Relaxed structures from a DFT study of the reaction O-H* + MoO2Cl2 → O-MoO2Cl* + HCl (first ligand exchange) on GaN(0001), with OH on three in four of the top Ga atoms and H2O on the rest

They can include metastable forms and reference structures, such as a clean host or a free molecule. Learned potentials proposed many of the starting structures, and made any amorphous part.

A slab (ClGa48H23MoN48O14), relaxed in r2SCAN+rVV10 with the first 57 atoms held:
135
Lattice="11.0056 0 0 -5.5028 9.5311 0 0 0 27.5" pbc="T T F"
H 1.828 0.011 6
H -0.904 1.588 6.001
H 1.827 3.166 6.001
H 7.331 3.188 6
H 4.599 4.765 6.001
H 7.33 6.343 6
H 1.828 6.365 6.001
H -0.904 7.942 6.001
H 1.828 9.52 6.001
N 7.339 0.003 7.021
N 4.586 1.588 6.954
N 10.085 1.588 7.021
N 1.836 3.18 7.021
N 7.339 3.174 7.02
N -0.917 4.766 6.954
N 4.582 4.765 7.021
N -3.667 6.357 7.02
N 1.836 6.351 7.021
N -0.921 7.942 7.021
N 4.586 7.942 6.954
N -3.667 9.528 7.02
Ga 3.708 0.068 7.604
Ga 0.917 1.588 7.64
Ga 6.341 1.589 7.604
Ga 3.708 3.109 7.604
Ga -1.795 3.245 7.604
Ga 0.839 4.766 7.604
Ga 6.42 4.765 7.64
Ga -1.795 6.286 7.604
Ga 3.708 6.422 7.604
Ga 0.917 7.942 7.64
Ga 6.342 7.943 7.604
Ga 3.708 9.463 7.604
N 3.668 0 9.56
N 9.171 0 9.56
N 0.917 1.588 9.56
N 6.42 1.588 9.56
N -1.834 3.177 9.56
N 3.668 3.177 9.56
N 0.917 4.766 9.56
N 6.42 4.766 9.56
N -1.834 6.354 9.56
N 3.668 6.354 9.56
N -4.586 7.943 9.56
N 0.917 7.943 9.56
Ga 1.834 0 10.198
Ga 7.337 0 10.198
Ga -0.917 1.588 10.198
Ga 4.586 1.588 10.198
Ga 1.834 3.177 10.198
Ga 7.337 3.177 10.198
Ga -0.917 4.766 10.198
Ga 4.586 4.766 10.198
Ga -3.668 6.354 10.198
Ga 1.834 6.354 10.198
Ga -0.917 7.943 10.198
Ga 4.586 7.943 10.198
N 1.831 -0.001 12.138
N 7.332 0.001 12.139
N -0.91 1.598 12.139
N 4.588 1.58 12.147
N 1.842 3.168 12.136
N 7.331 3.169 12.148
N -0.927 4.777 12.136
N 4.596 4.771 12.142
N 7.339 6.346 12.148
N 1.836 6.357 12.134
N -0.922 7.941 12.141
N 4.582 7.946 12.143
Ga 9.167 0.012 12.771
Ga 0.924 1.584 12.791
Ga 6.413 1.579 12.817
Ga -1.835 3.189 12.781
Ga 3.684 3.176 12.778
Ga 0.911 4.761 12.753
Ga 6.428 4.758 12.804
Ga -1.835 6.362 12.817
Ga 3.669 6.354 12.78
Ga -4.584 7.939 12.781
Ga 0.91 7.944 12.786
Ga -1.84 9.526 12.804
N 9.178 0.028 14.712
N 0.931 1.59 14.746
N -1.827 3.195 14.721
N 3.695 3.189 14.716
N 0.91 4.755 14.669
N 3.671 6.358 14.745
N 0.912 7.938 14.711
N 6.412 7.935 14.718
N -1.856 9.519 14.741
N 6.409 1.564 14.78
N 6.427 4.743 14.754
N -1.839 6.36 14.78
Ga -0.9 1.612 15.308
Ga 1.851 3.202 15.305
Ga 4.589 4.764 15.346
Ga 1.809 6.342 15.315
Ga 4.585 7.958 15.296
Ga 4.556 1.577 15.405
Ga 7.349 3.153 15.384
Ga -0.892 4.773 15.372
Ga 7.325 6.349 15.392
Ga -0.91 7.954 15.425
Ga -3.675 9.513 15.401
Ga 1.839 9.5 15.389
O 1.962 3.345 17.127
O 1.714 6.188 17.113
O 4.257 1.673 17.205
O 9.889 1.689 17.225
O 7.733 3.039 17.192
O -0.61 4.794 17.205
O 4.872 4.85 17.247
O 7.015 6.245 17.205
O 4.477 8.155 17.212
O -0.826 8.285 17.217
O -4.096 9.283 17.187
O 2.177 9.272 17.187
H 8.988 2.163 17.389
H 5.671 5.458 17.444
H 3.58 8.633 17.394
H 2.695 2.799 17.474
H 5.254 8.707 17.489
H 4.415 0.801 17.603
H -3.875 7.107 17.63
H 1.447 8.809 17.62
H -1.389 4.558 17.727
H 1.875 0.329 17.8
H -0.455 2.124 17.826
H 6.981 2.851 17.766
H -0.64 7.518 17.775
H 4.169 4.879 17.959
Mo 1.348 5.053 18.528
O 2.94 4.879 19.154
Cl 0.307 3.078 19.523
O 0.529 6.103 19.57

A slab (ClGa48H23MoN48O14), relaxed in r2SCAN+rVV10 with the first 57 atoms held:
135
Lattice="11.0056 0 0 -5.5028 9.5311 0 0 0 27.5" pbc="T T F"
H 1.828 0.011 6
H -0.904 1.588 6.001
H 1.827 3.166 6.001
H 7.331 3.188 6
H 4.599 4.765 6.001
H 7.33 6.343 6
H 1.828 6.365 6.001
H -0.904 7.942 6.001
H 1.828 9.52 6.001
N 7.339 0.003 7.021
N 4.586 1.588 6.954
N 10.085 1.588 7.021
N 1.836 3.18 7.021
N 7.339 3.174 7.02
N -0.917 4.766 6.954
N 4.582 4.765 7.021
N -3.667 6.357 7.02
N 1.836 6.351 7.021
N -0.921 7.942 7.021
N 4.586 7.943 6.954
N -3.667 9.528 7.02
Ga 3.708 0.068 7.604
Ga 0.917 1.588 7.64
Ga 6.341 1.589 7.604
Ga 3.708 3.109 7.604
Ga -1.795 3.245 7.604
Ga 0.839 4.766 7.604
Ga 6.42 4.765 7.64
Ga -1.795 6.286 7.604
Ga 3.708 6.422 7.604
Ga 0.917 7.943 7.641
Ga 6.342 7.943 7.604
Ga 3.708 9.463 7.603
N 3.668 0 9.56
N 9.171 0 9.56
N 0.917 1.589 9.56
N 6.42 1.589 9.56
N -1.834 3.177 9.56
N 3.668 3.177 9.56
N 0.917 4.766 9.56
N 6.42 4.766 9.56
N -1.834 6.354 9.56
N 3.668 6.354 9.56
N -4.586 7.943 9.56
N 0.917 7.943 9.56
Ga 1.834 0 10.198
Ga 7.337 0 10.198
Ga -0.917 1.589 10.198
Ga 4.586 1.589 10.198
Ga 1.834 3.177 10.198
Ga 7.337 3.177 10.198
Ga -0.917 4.766 10.198
Ga 4.586 4.766 10.198
Ga -3.669 6.354 10.198
Ga 1.834 6.354 10.198
Ga -0.917 7.943 10.198
Ga 4.586 7.943 10.198
N -0.912 1.602 12.138
N 1.837 3.176 12.139
N 7.341 3.164 12.143
N -0.915 4.768 12.141
N 4.579 4.767 12.137
N 7.327 6.344 12.127
N 1.825 6.355 12.146
N -0.913 7.944 12.147
N 4.587 7.952 12.138
N -3.663 9.527 12.133
N 1.826 9.521 12.15
N 4.594 1.597 12.153
Ga 3.672 0.01 12.784
Ga 9.17 0.017 12.769
Ga 0.927 1.584 12.779
Ga 6.427 1.581 12.823
Ga -1.832 3.19 12.802
Ga 3.665 3.179 12.799
Ga 0.916 4.758 12.801
Ga 6.418 4.751 12.776
Ga -1.848 6.35 12.772
Ga 3.664 6.364 12.768
Ga -4.578 7.936 12.775
Ga 0.916 7.935 12.817
N 3.672 0.016 14.73
N 9.182 0.032 14.706
N 0.94 1.573 14.704
N 0.915 4.746 14.746
N 6.409 4.733 14.695
N -1.876 6.356 14.701
N 3.667 6.384 14.71
N -4.578 7.931 14.717
N 6.439 1.559 14.784
N -1.827 3.203 14.754
N 3.664 3.192 14.756
N 0.901 7.917 14.789
Ga -0.892 1.617 15.33
Ga 4.593 4.782 15.298
Ga -0.959 7.94 15.294
Ga 4.597 7.973 15.265
Ga 4.593 1.598 15.402
Ga 1.824 3.156 15.396
Ga 7.34 3.167 15.418
Ga -0.927 4.798 15.387
Ga 1.841 6.318 15.404
Ga 7.303 6.324 15.378
Ga -3.668 9.525 15.369
Ga 1.865 9.502 15.417
O -0.649 1.65 17.141
O -0.856 5.374 17.137
O 4.419 1.797 17.203
O 1.746 3.021 17.241
O 7.474 3.407 17.212
O 4.607 5.105 17.199
O 2.2 6.227 17.211
O 6.989 6.185 17.19
O -1.228 7.815 17.213
O 4.633 8.172 17.202
O -3.69 9.168 17.182
O 2.243 9.295 17.21
H 3.771 5.613 17.426
H 5.456 5.638 17.386
H -1.143 6.771 17.372
H -2.15 8.108 17.425
H 3.83 8.739 17.442
H 7.358 5.324 17.476
H 5.484 8.569 17.504
H 2.629 2.809 17.593
H 1.747 8.577 17.624
H 2.159 0.349 17.744
H 6.857 2.883 17.733
H 1.545 5.687 17.673
H 4.765 1.098 17.767
H -0.77 4.753 17.892
Mo 0.074 2.116 18.754
O -0.376 3.712 19.161
Cl 2.14 1.562 19.729
O 10.188 1.122 19.782
